Relaxed point defects in BiInRb2S4 (P2/c)

Each is one defect in a periodic cell, named by the atoms that it adds and removes. Nearby atoms may have rearranged, and its site needn't be the most stable one. Unless it was free, the lattice is the bulk crystal's, which may come from another functional.

One interstitial In atom (Bi6In7Rb12S24, charge +2, atomic moments summing to 0.7 μB), loosely relaxed in r2SCAN+rVV10:
49
Lattice="-2.0217 -8.096 6.6421 7.9731 -8.096 -0.0311 5.9514 8.096 6.611" pbc="T T T"
Rb 3.57 -5.058 1.59
Bi 7.288 -7.425 1.661
Rb 3.349 -0.914 1.651
S 0.534 -5.03 3.131
S 0.521 -1.225 3.142
S 8.638 -5.376 3.366
S 5.281 -7.045 3.526
S 5.371 -3.124 3.473
S 5.391 1.108 3.524
In 6.397 -13.274 4.606
Rb 2.575 -3.095 4.822
Rb 10.416 -3.132 4.857
Bi 6.417 -9.159 4.981
Rb 2.361 -6.947 4.96
In 6.512 -5.064 4.976
In 6.478 3.053 4.986
Bi 6.489 -0.987 5.108
Rb 2.557 0.8 5.064
S 7.825 -11.262 6.258
S 7.586 -7.021 6.408
S 7.638 1.106 6.449
S 4.397 -13.249 6.483
S 7.542 -3.143 6.522
S 7.501 4.95 6.542
S -0.476 -6.73 6.579
S 4.414 3.05 6.641
S 4.138 -8.95 6.722
S 4.489 -4.928 6.68
S 12.252 -1.263 6.718
S 4.35 -1.209 6.831
In 6.432 -12.592 7.732
Rb 9.415 -9.172 8.224
Rb 9.444 -5.09 8.223
Bi 5.467 0.99 8.222
In 5.416 4.904 8.208
Bi 5.499 -6.864 8.302
Rb 1.764 -5.045 8.321
In 5.538 -3.045 8.285
Rb 9.417 -1.064 8.266
In 4.987 -10.374 8.511
S 6.617 -9.06 9.84
S 6.602 -1.112 9.787
S 6.503 -4.927 9.88
S 11.377 -3.164 9.939
S 11.271 -7.128 9.953
S 3.473 -3.06 10.066
Rb 8.442 -7.137 11.531
Rb 8.462 -3.037 11.59
Bi 4.469 -1.12 11.568

S in place of one Rb atom (Bi6In6Rb11S25, charge +1), relaxed in r2SCAN+rVV10:
48
Lattice="-2.0217 -8.096 6.6421 7.9731 -8.096 -0.0311 5.9514 8.096 6.611" pbc="T T T"
Bi 7.355 -7.057 1.679
Rb 3.424 -5.003 1.706
Rb 3.458 -0.889 1.692
S 8.386 -4.989 3.201
S 0.598 -1.151 3.169
S 0.445 -4.996 3.25
S 5.273 1.46 3.312
S 5.378 -3.083 3.369
S 5.26 -7.027 3.474
In 6.425 -5.083 4.844
Rb 10.466 -3.114 4.796
In 6.368 -13.103 4.949
Bi 6.456 -1.149 4.942
Rb 2.484 1.075 4.872
Bi 6.456 -9.229 4.973
Rb 2.419 -7.012 5.076
Rb 2.368 -3.169 5.126
In 6.68 3.106 5.172
S -0.487 -7.045 6.42
S 7.644 -6.985 6.4
S 7.53 -2.983 6.427
S 7.592 1.095 6.46
S 7.422 -11.312 6.569
S 4.575 -4.975 6.616
S 4.491 3.164 6.641
S 7.508 5.093 6.571
S 4.341 -13.098 6.704
S 4.308 -9.175 6.822
S 4.311 -1.142 6.758
S 12.225 -1.141 6.779
Rb 9.389 -9.195 8.196
Bi 5.569 -7.04 8.157
Rb 9.438 -4.98 8.188
In 5.504 -3.061 8.178
In 5.399 -11.175 8.258
Rb 9.389 -0.994 8.297
Bi 5.405 1.04 8.28
In 5.421 5.042 8.304
S 2.226 -4.974 9.236
S 6.545 -9.23 9.736
S 6.474 -1.136 9.745
S 3.343 -3.34 9.809
S 6.471 -4.93 9.877
S 11.335 -3.108 9.984
S 11.215 -6.957 10.06
Rb 8.384 -7.102 11.567
Rb 8.417 -3 11.599
Bi 4.367 -0.897 11.691

S in place of one Rb atom (Bi6In6Rb11S25, charge +3), loosely relaxed in r2SCAN+rVV10:
48
Lattice="-2.0217 -8.096 6.6421 7.9731 -8.096 -0.0311 5.9514 8.096 6.611" pbc="T T T"
Rb 3.491 -4.974 1.618
Bi 7.392 -7.033 1.655
Rb 3.422 -0.954 1.659
S 0.554 -1.124 3.133
S 8.421 -4.972 3.185
S 0.49 -4.974 3.277
S 5.296 -6.955 3.43
S 5.377 -3.099 3.375
S 5.284 1.214 3.533
Rb 10.481 -3.041 4.78
Bi 6.473 -1.117 4.803
Rb 2.484 -7.079 4.95
In 6.431 -5.059 4.931
Bi 6.419 -9.071 4.991
Rb 2.377 -3.011 5.032
Rb 2.35 1.017 5.023
In 6.54 2.843 5.134
In 6.568 -12.826 5.163
S -0.48 -6.953 6.303
S 7.475 -6.987 6.422
S 7.532 -3.104 6.439
S 7.436 4.979 6.481
S 4.418 -13.074 6.637
S 7.625 1.027 6.556
S 7.504 -11.036 6.677
S 4.435 -4.888 6.717
S 12.282 -1.137 6.738
S 4.465 3.135 6.678
S 4.266 -9.188 6.826
S 4.132 -1.097 6.974
Bi 5.356 -7.026 8.229
Rb 1.373 -5.078 8.245
Rb 9.373 -5.103 8.213
In 5.714 -3.163 8.24
In 5.369 -11.173 8.259
Rb 9.479 -1.111 8.299
Bi 5.606 1.153 8.308
In 5.367 5.07 8.301
S 2.725 -1.126 8.504
S 11.001 -7.532 9.643
S 3.273 -2.794 9.601
S 6.543 -1.151 9.705
S 6.426 -9.202 9.801
S 6.37 -4.968 9.946
S 11.372 -3.258 10.011
Rb 8.385 -7.148 11.528
Rb 8.423 -3.032 11.572
Bi 4.478 -1.061 11.728

S in place of one Rb atom (Bi6In6Rb11S25, charge -1), relaxed in r2SCAN+rVV10:
48
Lattice="-2.0217 -8.096 6.6421 7.9731 -8.096 -0.0311 5.9514 8.096 6.611" pbc="T T T"
Bi 7.348 -7.05 1.689
Rb 3.408 -4.954 1.732
Rb 3.441 -0.876 1.686
S 8.347 -4.985 3.196
S 0.587 -1.179 3.166
S 0.475 -4.969 3.278
S 5.355 -3.041 3.4
S 5.226 -6.997 3.468
S 5.452 1.073 3.458
Rb 2.534 1.131 4.731
Rb 10.453 -3.143 4.834
In 6.456 -5.044 4.938
Bi 6.468 -1.034 4.918
In 6.37 -13.104 4.956
Bi 6.414 -9.197 4.968
In 6.546 2.979 4.958
Rb 2.414 -6.991 5.117
Rb 2.324 -3.162 5.313
S 7.648 -7.053 6.341
S -0.485 -6.986 6.466
S 7.571 -3.133 6.529
S 7.62 1.132 6.485
S 7.468 5.011 6.504
S 7.327 -11.263 6.551
S 4.56 -5.007 6.64
S 4.302 -13.117 6.714
S 4.454 3.095 6.663
S 4.263 -9.21 6.812
S 12.242 -1.169 6.762
S 4.337 -1.09 6.774
Rb 9.416 -9.113 8.219
Rb 9.468 -5.11 8.172
In 5.576 -3.092 8.18
In 5.351 -11.164 8.286
Bi 5.513 -7.064 8.251
Rb 9.399 -1.033 8.274
Bi 5.44 1.031 8.275
In 5.43 5.001 8.271
S 1.914 -4.091 8.849
S 6.577 -9.244 9.735
S 6.587 -5.037 9.841
S 6.55 -1.115 9.792
S 3.519 -3.328 9.86
S 11.321 -3.152 9.945
S 11.247 -6.97 10.087
Rb 8.407 -7.149 11.592
Rb 8.405 -3.051 11.58
Bi 4.407 -0.937 11.672

S in place of one Rb atom (Bi6In6Rb11S25, charge -3), loosely relaxed in r2SCAN+rVV10:
48
Lattice="-2.0217 -8.096 6.6421 7.9731 -8.096 -0.0311 5.9514 8.096 6.611" pbc="T T T"
Rb 3.443 -0.763 1.603
Bi 8.237 -6.703 1.744
Rb 3.508 -4.942 1.68
S 0.503 -4.897 3.212
S 0.646 -1.173 3.179
S 5.18 -2.869 3.423
S 5.167 -6.949 3.546
S 8.075 -4.705 3.545
S 5.506 1.103 3.546
Rb 10.66 -3.331 4.544
In 6.39 -13.045 4.907
Bi 6.438 -9.054 4.93
Rb 2.56 1.011 4.933
In 6.564 3.07 4.931
In 6.116 -4.98 4.957
Bi 6.485 -1.017 4.999
Rb 2.432 -6.906 5.247
Rb 2.345 -3.129 5.227
S -0.549 -7.096 6.003
S 7.646 -7.089 6.432
S 7.376 -11.182 6.534
S 7.66 1.176 6.501
S 7.515 5.045 6.48
S 7.513 -3.084 6.613
S 4.457 -13.047 6.75
S 12.253 -1.246 6.66
S 4.491 3.095 6.667
S 4.465 -4.939 6.817
S 4.358 -1.082 6.816
S 4.313 -9.144 6.859
Rb 9.48 -5.035 8.087
Rb 9.446 -9.328 8.239
Rb 9.498 -0.971 8.246
In 5.429 5.098 8.216
In 5.36 -11.092 8.301
Bi 5.552 -7.038 8.343
In 5.607 -3.029 8.323
Bi 5.473 1.076 8.291
S 0.606 -5.8 8.67
S 6.628 -9.207 9.797
S 3.539 -3.336 9.825
S 6.639 -1.074 9.792
S 11.163 -6.998 9.923
S 6.675 -5.016 9.907
S 11.332 -3.128 9.924
Bi 4.284 -1.093 11.47
Rb 8.483 -2.996 11.614
Rb 8.503 -7.114 11.677

S in place of one Rb atom (Bi6In6Rb11S25, charge +2, atomic moments summing to 0.7 μB), loosely relaxed in r2SCAN+rVV10:
48
Lattice="-2.0217 -8.096 6.6421 7.9731 -8.096 -0.0311 5.9514 8.096 6.611" pbc="T T T"
Bi 7.354 -7.059 1.681
Rb 3.427 -5.012 1.705
Rb 3.448 -0.903 1.696
S 0.439 -4.996 3.233
S 8.41 -5 3.193
S 0.588 -1.145 3.172
S 5.269 1.462 3.314
S 5.394 -3.1 3.377
S 5.274 -7.019 3.482
In 6.429 -5.086 4.841
Rb 10.45 -3.085 4.805
In 6.37 -13.115 4.949
Bi 6.448 -1.153 4.943
Rb 2.445 1.066 4.901
Bi 6.449 -9.247 4.963
Rb 2.417 -7.009 5.069
Rb 2.367 -3.177 5.11
In 6.702 3.112 5.204
S -0.489 -7.047 6.428
S 7.534 -2.991 6.411
S 7.588 -6.972 6.46
S 7.586 1.087 6.458
S 7.419 -11.317 6.559
S 4.575 -4.96 6.648
S 4.493 3.155 6.627
S 7.513 5.101 6.569
S 4.344 -13.102 6.708
S 4.311 -9.164 6.834
S 4.316 -1.15 6.756
S 12.24 -1.136 6.786
In 5.399 -11.193 8.246
Rb 9.394 -9.196 8.188
Bi 5.541 -7.048 8.152
Rb 9.447 -4.972 8.194
In 5.533 -3.03 8.174
Rb 9.398 -0.982 8.303
Bi 5.403 1.043 8.28
In 5.422 5.04 8.299
S 2.293 -4.986 9.198
S 6.526 -9.204 9.696
S 6.478 -1.132 9.743
S 6.438 -4.938 9.848
S 3.333 -3.342 9.829
S 11.341 -3.105 9.991
S 11.221 -6.956 10.053
Rb 8.387 -7.096 11.563
Rb 8.414 -3.004 11.598
Bi 4.371 -0.887 11.693

S in place of one Rb atom (Bi6In6Rb11S25, charge -2, atomic moments summing to 0.7 μB), relaxed in r2SCAN+rVV10:
48
Lattice="-2.0217 -8.096 6.6421 7.9731 -8.096 -0.0311 5.9514 8.096 6.611" pbc="T T T"
Rb 3.456 -0.877 1.642
Bi 7.863 -6.835 1.736
Rb 3.504 -4.945 1.699
S 0.517 -4.905 3.225
S 0.631 -1.167 3.193
S 5.287 -2.934 3.428
S 5.295 -6.922 3.494
S 8.208 -4.79 3.486
S 5.464 1.137 3.512
Rb 10.611 -3.181 4.706
Rb 2.527 1.096 4.806
In 6.426 -13.062 4.927
In 6.541 3.066 4.941
Bi 6.449 -9.094 4.964
In 6.275 -4.979 5.021
Bi 6.478 -0.996 4.987
Rb 2.495 -6.927 5.167
Rb 2.372 -3.113 5.212
S -0.464 -7.078 6.115
S 7.646 -7.048 6.424
S 7.391 -11.179 6.547
S 7.652 1.181 6.494
S 7.509 5.02 6.495
S 7.527 -3.072 6.598
S 12.302 -1.168 6.728
S 4.472 3.11 6.679
S 4.455 -13.049 6.759
S 4.475 -4.938 6.793
S 4.345 -1.056 6.795
S 4.313 -9.156 6.856
Rb 9.476 -5.048 8.147
Rb 9.451 -9.259 8.234
In 5.432 5.08 8.245
In 5.396 -11.097 8.329
Bi 5.53 -7.03 8.329
S 0.393 -5.962 8.282
In 5.565 -3.027 8.302
Rb 9.495 -0.965 8.269
Bi 5.471 1.077 8.292
S 6.626 -9.192 9.796
S 6.623 -1.091 9.776
S 6.619 -4.987 9.892
S 3.486 -3.264 9.878
S 11.221 -6.983 9.999
S 11.347 -3.129 9.96
Bi 4.338 -1.117 11.498
Rb 8.472 -3.008 11.616
Rb 8.489 -7.089 11.656

S in place of one Rb atom (Bi6In6Rb11S25, charge -4, atomic moments summing to 0.7 μB), loosely relaxed in r2SCAN+rVV10:
48
Lattice="-2.0217 -8.096 6.6421 7.9731 -8.096 -0.0311 5.9514 8.096 6.611" pbc="T T T"
Rb 3.564 -4.896 1.618
Rb 3.463 -0.723 1.604
Bi 8.199 -6.671 1.766
S 0.652 -1.152 3.146
S 0.518 -4.886 3.17
S 5.122 -6.937 3.5
S 5.106 -2.883 3.526
S 5.486 1.093 3.557
S 8.104 -4.886 3.763
Rb 10.638 -3.312 4.555
In 6.399 -13.071 4.873
Bi 6.429 -9.075 4.935
In 6.018 -4.991 4.933
Rb 2.534 0.998 4.931
In 6.571 3.061 4.92
Bi 6.494 -1.032 5.009
Rb 2.415 -6.812 5.207
Rb 2.361 -3.105 5.205
S -0.531 -7.112 6.017
S 7.431 -11.185 6.394
S 7.653 -7.216 6.515
S 7.666 1.195 6.509
S 7.518 5.054 6.47
S 4.469 -13.118 6.645
S 12.25 -1.246 6.648
S 4.489 3.096 6.65
S 7.525 -3.043 6.657
S 4.272 -9.016 6.769
S 4.349 -1.082 6.843
S 4.472 -4.942 6.856
Rb 9.459 -5.073 8.056
Rb 9.498 -0.952 8.238
In 5.433 5.108 8.203
In 5.415 -11.122 8.317
Rb 9.427 -9.407 8.261
In 5.614 -3.034 8.348
Bi 5.474 1.071 8.271
Bi 5.561 -7.102 8.362
S 0.569 -5.736 8.672
S 3.532 -3.346 9.841
S 6.642 -1.057 9.799
S 6.697 -9.111 9.925
S 11.168 -7.019 9.892
S 6.682 -4.992 9.918
S 11.327 -3.146 9.877
Bi 4.291 -1.08 11.469
Rb 8.514 -2.969 11.611
Rb 8.515 -7.089 11.677

S in place of one Bi atom (Bi5In6Rb12S25, charge +1), loosely relaxed in r2SCAN+rVV10:
48
Lattice="-2.0217 -8.096 6.6421 7.9731 -8.096 -0.0311 5.9514 8.096 6.611" pbc="T T T"
S 7.361 -6.461 1.703
Rb 3.405 -5.01 1.686
Rb 3.39 -0.963 1.671
S 8.434 -5.16 2.931
S 5.565 -6.837 3.236
S 0.567 -5.008 3.207
S 0.572 -1.175 3.163
S 5.494 -3.144 3.359
S 5.342 1.132 3.453
In 6.607 -13.194 4.847
Bi 6.54 -9.173 4.832
Rb 10.447 -3.218 4.848
Rb 2.458 -7.132 4.925
Rb 2.484 0.957 4.932
In 6.38 -4.999 5.043
Rb 2.466 -3.077 4.966
Bi 6.467 -1.025 4.975
In 6.437 3.08 4.964
S 7.58 -6.944 6.346
S 7.585 1.11 6.439
S 7.384 -11.187 6.516
S 7.507 -3.144 6.485
S 7.482 4.967 6.536
S -0.518 -6.853 6.56
S 4.394 -5.013 6.686
S 12.259 -1.193 6.707
S 4.429 3.063 6.708
S 4.199 -9.209 6.773
S 4.354 -1.171 6.782
S 4.444 -13.253 6.991
In 5.4 -10.877 8.246
Rb 9.459 -9.074 8.221
Rb 9.433 -5.062 8.241
Rb 1.516 -4.988 8.227
Rb 9.487 -1.058 8.247
In 5.414 5.082 8.225
Bi 5.432 -7.044 8.258
In 5.489 -3.026 8.348
Bi 5.471 0.998 8.298
S 6.636 -9.233 9.765
S 6.458 -5.014 9.827
S 6.651 -1.159 9.762
S 11.378 -3.21 10.046
S 3.427 -3.094 10.02
S 11.262 -6.971 10.11
Rb 8.429 -7.136 11.611
Rb 8.428 -3.214 11.643
Bi 4.357 -1.02 11.711

S in place of one Bi atom (Bi5In6Rb12S25, charge +2, atomic moments summing to 0.6 μB), loosely relaxed in r2SCAN+rVV10:
48
Lattice="-2.0217 -8.096 6.6421 7.9731 -8.096 -0.0311 5.9514 8.096 6.611" pbc="T T T"
Rb 3.411 -4.924 1.634
Rb 3.389 -0.976 1.681
S 7.198 -6.438 1.856
S 8.387 -5.146 3
S 0.59 -4.996 3.149
S 5.598 -6.817 3.173
S 0.573 -1.198 3.177
S 5.484 -3.143 3.422
S 5.338 1.125 3.471
In 6.66 -13.233 4.829
Bi 6.553 -9.271 4.853
Rb 2.524 -7.124 4.864
Rb 10.462 -3.167 4.897
Rb 2.465 0.946 4.936
In 6.436 3.08 4.939
Rb 2.458 -3.088 4.984
Bi 6.46 -1.006 4.987
In 6.418 -4.925 5.125
S 7.536 -6.948 6.322
S -0.4 -6.983 6.378
S 7.598 1.132 6.447
S 7.382 -11.231 6.513
S 7.478 5.028 6.464
S 7.527 -3.095 6.554
S 4.387 -5.006 6.704
S 12.316 -1.148 6.704
S 4.438 3.092 6.699
S 4.212 -9.224 6.786
S 4.352 -1.162 6.779
S 4.444 -13.239 7.019
Rb 9.447 -9.096 8.203
Rb 1.47 -5.063 8.233
Rb 9.421 -5.106 8.24
Bi 5.479 1.026 8.238
In 5.442 5.082 8.223
In 5.371 -10.925 8.271
Bi 5.428 -7.046 8.263
In 5.458 -3.042 8.337
Rb 9.488 -1.05 8.255
S 6.62 -9.245 9.757
S 6.447 -5.004 9.837
S 6.572 -1.153 9.797
S 11.384 -3.251 10.029
S 3.414 -3.078 10.025
S 11.283 -7.008 10.125
Rb 8.426 -7.121 11.611
Rb 8.43 -3.181 11.599
Bi 4.387 -0.989 11.686

S in place of one In atom (Bi6In5Rb12S25, charge +1), relaxed in r2SCAN+rVV10:
48
Lattice="-2.0217 -8.096 6.6421 7.9731 -8.096 -0.0311 5.9514 8.096 6.611" pbc="T T T"
Bi 7.472 -7.047 1.626
Rb 3.468 -1.018 1.631
Rb 3.449 -5.079 1.657
S 8.453 -4.818 3.092
S 5.526 -3.137 3.219
S 0.618 -1.115 3.162
S 0.516 -4.982 3.274
S 5.342 1.121 3.444
S 5.334 -6.99 3.507
In 6.461 -5.025 4.94
Rb 10.464 -3.051 4.941
Bi 6.447 -1.056 4.929
Rb 2.483 1.059 4.928
In 6.45 3.063 4.949
In 6.457 -13.123 4.971
Bi 6.456 -9.143 4.976
Rb 2.464 -7.136 5
Rb 2.475 -3.06 4.962
S 7.612 -6.943 6.392
S 7.574 1.086 6.398
S -0.404 -6.957 6.47
S 7.472 -3.119 6.5
S 7.48 4.963 6.534
S 7.381 -11.216 6.692
S 4.421 -4.984 6.669
S 4.427 3.119 6.701
S 4.455 -12.954 6.807
S 4.325 -1.116 6.766
S 12.293 -1.097 6.781
S 4.366 -9.395 6.892
Rb 9.449 -9.085 8.25
Bi 5.446 -7.05 8.245
S 5.452 -11.179 8.276
Rb 1.483 -5.031 8.281
Rb 9.437 -5.011 8.253
In 5.453 -3.063 8.259
Rb 9.43 -1.032 8.265
Bi 5.443 1.048 8.277
In 5.454 5.024 8.279
S 6.518 -9.39 9.622
S 6.571 -1.135 9.749
S 6.461 -5.013 9.834
S 3.431 -3.114 10.005
S 11.409 -3.122 10.009
S 11.27 -6.957 10.107
Rb 8.418 -7.095 11.579
Rb 8.412 -3.09 11.566
Bi 4.439 -1.057 11.598

Rb in place of one S atom (Bi6In6Rb13S23, charge +1), loosely relaxed in r2SCAN+rVV10:
48
Lattice="-2.0217 -8.096 6.6421 7.9731 -8.096 -0.0311 5.9514 8.096 6.611" pbc="T T T"
Bi 7.434 -7.136 1.548
Rb 3.442 -5.011 1.687
Rb 3.504 -1.052 1.716
S 0.603 -1.132 3.149
S 8.409 -5.032 3.176
S 5.14 -7.241 3.309
S 0.458 -4.915 3.296
S 5.463 -3.192 3.539
S 5.333 1.178 3.495
Rb 11.091 -3.012 4.398
In 6.056 -5.435 4.677
Rb 2.393 1.145 4.846
In 6.424 -13.12 5.027
Bi 6.439 -9.256 4.983
Rb 2.481 -3.04 5.046
In 6.576 3.192 4.96
Rb 2.448 -7.034 5.086
Bi 6.169 -0.72 5.059
Rb 8.3 -3.277 5.749
S 7.571 -6.729 6.376
S -0.412 -6.987 6.532
S 7.504 1.152 6.506
S 7.489 -11.216 6.578
S 4.431 -5.091 6.641
S 7.512 5.017 6.571
S 4.402 -13.051 6.732
S 4.106 -0.784 6.684
S 4.397 3.216 6.668
S 12.194 -1.199 6.791
S 4.349 -9.237 6.871
Rb 9.357 -8.978 8.194
Rb 1.528 -5.034 8.213
In 5.86 -3.004 8.162
Bi 5.549 -7.001 8.289
Rb 9.299 -1.087 8.287
In 5.426 5.054 8.283
In 5.435 -11.139 8.352
Rb 9.489 -5.078 8.438
Bi 5.372 1.131 8.363
S 3.773 -3.107 9.773
S 6.584 -9.254 9.862
S 6.606 -5.146 10.014
S 6.618 -0.816 9.956
S 11.35 -3.083 10.062
S 11.237 -6.977 10.182
Rb 8.395 -3 11.617
Bi 4.517 -1.018 11.576
Rb 8.402 -7.152 11.753

Rb in place of one S atom (Bi6In6Rb13S23, charge +3), loosely relaxed in r2SCAN+rVV10:
48
Lattice="-2.0217 -8.096 6.6421 7.9731 -8.096 -0.0311 5.9514 8.096 6.611" pbc="T T T"
Bi 7.518 -7.121 1.574
Rb 3.479 -5.033 1.647
Rb 3.521 -1.06 1.676
S 0.636 -1.155 3.134
S 5.197 -7.214 3.305
S 0.507 -5.022 3.286
S 8.458 -4.956 3.267
S 5.489 -3.161 3.429
S 5.326 1.224 3.453
In 6.212 -5.383 4.518
Bi 6.405 -0.696 4.723
Rb 2.471 -3.072 4.944
Rb 10.492 -3.043 4.922
In 6.477 -13.15 4.983
Bi 6.478 -9.263 4.952
Rb 2.451 -7.141 4.977
Rb 2.465 0.986 4.972
In 6.479 3.148 5.063
S 7.577 -6.692 6.361
S 7.595 1.125 6.37
S 7.492 -11.225 6.546
S -0.367 -7.036 6.495
S 4.539 -4.872 6.643
Rb 7.493 -3.277 6.591
S 7.511 4.969 6.578
S 4.466 -13.099 6.692
S 12.355 -1.117 6.738
S 4.411 3.128 6.748
S 4.378 -9.199 6.823
S 4.355 -1.184 6.822
Bi 5.537 -6.938 8.139
Rb 9.399 -9.065 8.211
Rb 1.436 -5.051 8.226
Rb 9.517 -1.013 8.185
In 5.441 -11.172 8.273
Bi 5.456 1.019 8.312
In 5.499 4.992 8.319
Rb 9.604 -5.179 8.462
In 4.986 -2.968 8.577
S 6.621 -1.22 9.618
S 6.567 -9.155 9.785
S 6.414 -4.834 9.775
S 11.4 -3.086 10.018
S 11.35 -7.054 10.135
S 3.189 -3.133 10.187
Rb 8.447 -7.016 11.563
Rb 8.44 -3.039 11.638
Bi 4.473 -1.027 11.688

Rb in place of one S atom (Bi6In6Rb13S23, charge -1), loosely relaxed in r2SCAN+rVV10:
48
Lattice="-2.0217 -8.096 6.6421 7.9731 -8.096 -0.0311 5.9514 8.096 6.611" pbc="T T T"
Rb 3.396 -0.845 1.446
Rb 3.423 -5.051 1.624
Bi 7.433 -6.951 1.654
S 8.652 -4.972 2.934
S 5.194 -2.882 3.072
S 0.626 -1.113 3.071
S 0.414 -4.955 3.17
S 5.231 1.11 3.506
S 5.409 -6.739 3.598
Rb 11.037 -3.275 4.335
Bi 6.017 -1.018 4.774
In 6.366 -13.108 4.918
Rb 2.478 -3.126 4.912
Rb 2.3 1.054 4.924
Bi 6.495 -9.108 4.967
Rb 2.487 -6.864 5.049
In 6.591 3.023 5.042
In 6.502 -4.807 5.131
Rb 8.714 -2.334 6.269
S 7.475 -11.2 6.446
S -0.495 -6.895 6.41
S 7.646 -7.258 6.635
S 4.118 -0.988 6.611
S 7.558 0.935 6.562
S 7.451 4.975 6.566
S 4.347 -13.042 6.691
S 4.329 -9.2 6.696
S 4.385 3.088 6.653
S 12.008 -1.282 6.811
S 4.354 -5.117 6.862
In 5.423 -11.121 8.245
Rb 1.509 -5.062 8.154
In 5.883 -3.21 8.235
Rb 9.49 -9.241 8.293
Bi 5.496 -7.126 8.28
Rb 9.348 -5.145 8.277
Bi 5.384 1.005 8.272
In 5.328 5.044 8.254
Rb 9.504 -0.692 8.872
S 6.592 -9.394 9.825
S 3.79 -3.199 9.886
S 11.279 -3.167 9.981
S 11.169 -7.022 10.084
S 6.583 -5.318 10.09
S 6.593 -0.773 10.095
Rb 8.333 -3.072 11.591
Bi 4.42 -1.025 11.582
Rb 8.441 -7.225 11.716

Rb in place of one S atom (Bi6In6Rb13S23, charge -3), loosely relaxed in r2SCAN+rVV10:
48
Lattice="-2.0217 -8.096 6.6421 7.9731 -8.096 -0.0311 5.9514 8.096 6.611" pbc="T T T"
Rb 3.399 -0.936 1.475
Bi 7.498 -6.998 1.622
Rb 3.41 -5.095 1.686
S 8.766 -5.073 2.905
S 5.429 -3.237 2.993
S 0.605 -1.133 3.107
S 0.485 -4.91 3.283
S 5.415 -6.88 3.532
S 5.213 1.526 3.453
Bi 5.178 -0.951 4.464
Rb 10.861 -3.334 4.599
In 6.411 -13.143 4.925
Bi 6.443 -9.1 4.991
Rb 2.556 -6.907 5.047
Rb 2.499 -3.07 4.985
Rb 2.326 1.042 4.999
In 6.598 3.022 5.047
In 6.618 -4.922 5.12
Rb 8.07 -1.911 5.935
S 7.467 -11.215 6.422
S -0.392 -6.922 6.437
S 4.413 -13.107 6.639
S 7.604 1.116 6.581
S 7.472 4.977 6.585
S 4.302 -9.196 6.73
S 7.645 -7.318 6.667
S 4.375 -5.104 6.796
S 12.116 -1.277 6.781
S 4.41 3.074 6.768
S 4.188 -0.996 6.959
Rb 1.533 -4.891 8.07
In 5.526 -11.163 8.245
Rb 9.32 -5.038 8.182
In 5.822 -3.207 8.211
Bi 5.5 0.996 8.305
In 5.354 5.018 8.3
Rb 9.493 -9.264 8.382
Bi 5.488 -7.119 8.366
Rb 9.536 -0.861 8.657
S 6.688 -9.358 9.666
S 11.282 -3.166 9.99
S 3.717 -3.136 9.985
S 11.223 -6.991 10.086
S 6.648 -5.307 10.087
S 6.7 -0.821 10.103
Rb 8.359 -3.103 11.643
Bi 4.47 -1.039 11.57
Rb 8.463 -7.26 11.69

Rb in place of one S atom (Bi6In6Rb13S23, charge +2, atomic moments summing to 0.7 μB), loosely relaxed in r2SCAN+rVV10:
48
Lattice="-2.0217 -8.096 6.6421 7.9731 -8.096 -0.0311 5.9514 8.096 6.611" pbc="T T T"
Bi 7.525 -7.101 1.556
Rb 3.48 -5.007 1.647
Rb 3.555 -1.02 1.726
S 0.627 -1.145 3.121
S 8.476 -4.955 3.222
S 5.192 -7.198 3.286
S 0.505 -5.011 3.273
S 5.502 -3.18 3.43
S 5.374 1.339 3.378
In 6.236 -5.378 4.528
Bi 6.464 -9.227 4.94
Rb 2.477 -3.05 4.923
Rb 10.411 -3.001 4.932
Bi 6.549 -0.953 4.899
Rb 2.537 1.003 4.898
In 6.472 -13.139 4.974
Rb 2.455 -7.118 4.981
In 6.424 3.086 5.023
S 7.593 -6.768 6.301
S 7.576 1.175 6.391
S 7.486 -11.201 6.513
S -0.349 -6.999 6.511
S 4.538 -4.857 6.624
S 7.492 4.94 6.565
S 4.455 -13.08 6.683
S 12.345 -1.111 6.736
S 4.372 3.132 6.746
S 4.354 -9.198 6.813
S 4.34 -1.179 6.827
Rb 7.554 -3.552 6.865
Rb 9.467 -0.985 8.138
Rb 9.387 -9.044 8.175
Bi 5.456 -6.953 8.226
Rb 1.456 -4.976 8.204
In 5.452 -11.147 8.267
Bi 5.473 1.022 8.289
In 5.478 5 8.298
Rb 9.667 -5.293 8.479
In 4.937 -2.951 8.57
S 6.604 -1.203 9.632
S 6.587 -9.13 9.714
S 6.43 -4.806 9.749
S 11.379 -3.094 9.989
S 11.364 -7.075 10.177
S 3.166 -3.06 10.218
Rb 8.416 -7.02 11.571
Rb 8.427 -3.027 11.629
Bi 4.484 -1.038 11.706

Rb in place of one S atom (Bi6In6Rb13S23, charge -2, atomic moments summing to 0.7 μB), loosely relaxed in r2SCAN+rVV10:
48
Lattice="-2.0217 -8.096 6.6421 7.9731 -8.096 -0.0311 5.9514 8.096 6.611" pbc="T T T"
Rb 3.432 -0.896 1.524
Bi 7.482 -6.981 1.64
Rb 3.395 -5.165 1.603
S 8.701 -5.011 2.927
S 5.284 -3.178 2.976
S 0.623 -1.122 3.1
S 0.466 -4.952 3.234
S 5.239 1.373 3.456
S 5.437 -6.81 3.573
Rb 10.951 -3.331 4.526
Bi 5.563 -1.031 4.608
In 6.418 -13.14 4.929
Rb 2.517 -3.095 4.913
Rb 2.342 1.044 4.941
Bi 6.478 -9.089 4.989
Rb 2.527 -6.898 5.045
In 6.577 3.03 5.033
In 6.574 -4.84 5.122
Rb 8.452 -2.064 6.118
S 7.484 -11.202 6.434
S -0.413 -6.926 6.442
S 7.539 1 6.518
S 4.403 -13.085 6.649
S 7.664 -7.265 6.642
S 7.46 4.974 6.593
S 4.315 -9.187 6.713
S 4.405 3.07 6.73
S 4.339 -5.087 6.804
S 12.071 -1.268 6.803
S 4.068 -0.984 6.826
Rb 1.512 -4.943 8.112
In 5.466 -11.154 8.215
Rb 9.353 -5.056 8.231
In 5.828 -3.187 8.179
Bi 5.483 -7.07 8.3
Bi 5.453 0.983 8.293
In 5.351 5.023 8.286
Rb 9.412 -9.26 8.393
Rb 9.563 -0.788 8.807
S 6.532 -9.352 9.745
S 3.737 -3.149 9.941
S 11.306 -3.164 9.999
S 11.211 -7.004 10.092
S 6.613 -5.273 10.073
S 6.653 -0.817 10.094
Rb 8.343 -3.084 11.639
Bi 4.452 -1.038 11.58
Rb 8.441 -7.236 11.681
